Relaxed structures: Fd-3m C(100) on Pca21 CoAsS(010)

5 cells of C(100) on 1 of CoAsS(010), with [031] along [001]; the film is strained by −1.5% and −1.6% in the plane and +0.4% along its normal. The learned potential PET-MAD placed the film on the substrate, for up to three pairs of terminations. DFT then relaxed up to 6 Å on each side of the interface, with the rest of the substrate held and the rest of the film rigid, and the same atoms of each slab alone.

The strained slab of Fd-3m C(100) alone (C80H10), relaxed in r2SCAN+rVV10:
90
Lattice="5.5386 0 0 0 5.544 0 0 0 28" pbc="T T F"
C 5.528 3.401 6.784
C 1.48 1.38 6.992
C 2.716 1.994 6.976
C 2.577 4.67 6.984
C 3.812 5.278 6.979
C 0.441 2.28 7.61
C 4.826 4.369 7.626
C 1.613 0.049 7.674
C 3.677 1.066 7.667
C 2.649 3.334 7.676
C 4.854 1.648 8.498
C 0.435 5.016 8.505
C 1.518 2.863 8.616
C 3.778 3.8 8.623
C 2.646 0.558 8.709
C 5.409 0.559 9.422
C 2.081 1.692 9.515
C 4.321 2.736 9.481
C 0.964 3.922 9.476
C 3.204 4.965 9.518
C 0.97 1.118 10.369
C 3.201 2.219 10.389
C 5.413 3.329 10.373
C 2.085 4.439 10.389
C 4.314 5.54 10.37
C 1.535 0.003 11.27
C 3.75 1.112 11.27
C 0.427 2.22 11.27
C 2.643 3.329 11.27
C 4.858 4.438 11.27
C 2.643 0.557 12.163
C 4.858 1.666 12.163
C 1.535 2.775 12.163
C 3.75 3.884 12.163
C 0.427 4.992 12.163
C 5.412 0.557 13.056
C 2.089 1.666 13.056
C 4.304 2.775 13.056
C 0.981 3.884 13.056
C 3.196 4.992 13.056
C 4.304 0.003 13.95
C 0.981 1.112 13.95
C 3.196 2.22 13.95
C 5.412 3.329 13.95
C 2.089 4.438 13.95
C 1.535 0.003 14.843
C 3.75 1.112 14.843
C 0.427 2.22 14.843
C 2.643 3.329 14.843
C 4.858 4.438 14.843
C 2.643 0.557 15.736
C 4.858 1.666 15.736
C 1.535 2.775 15.736
C 3.75 3.884 15.736
C 0.427 4.992 15.736
C 5.412 0.557 16.625
C 2.088 1.666 16.625
C 4.304 2.775 16.625
C 0.981 3.883 16.625
C 3.196 4.992 16.625
C 4.304 0.003 17.517
C 0.981 1.112 17.517
C 3.197 2.22 17.517
C 5.412 3.329 17.517
C 2.089 4.438 17.517
C 1.533 0.002 18.403
C 3.749 1.111 18.403
C 0.425 2.22 18.403
C 2.641 3.328 18.403
C 4.856 4.437 18.403
C 2.638 0.555 19.305
C 4.854 1.664 19.305
C 1.53 2.773 19.305
C 3.746 3.882 19.305
C 0.423 4.991 19.305
C 0.004 0.624 20.143
C 2.219 1.733 20.143
C 4.435 2.842 20.143
C 1.112 3.95 20.143
C 3.327 5.059 20.143
H 0.907 1.071 20.388
H 3.122 2.179 20.388
H 5.338 3.288 20.388
H 2.014 4.397 20.388
H 4.23 5.506 20.388
H 5.207 0.456 21.168
H 1.884 1.564 21.168
H 4.099 2.673 21.168
H 0.776 3.782 21.168
H 2.991 4.891 21.168
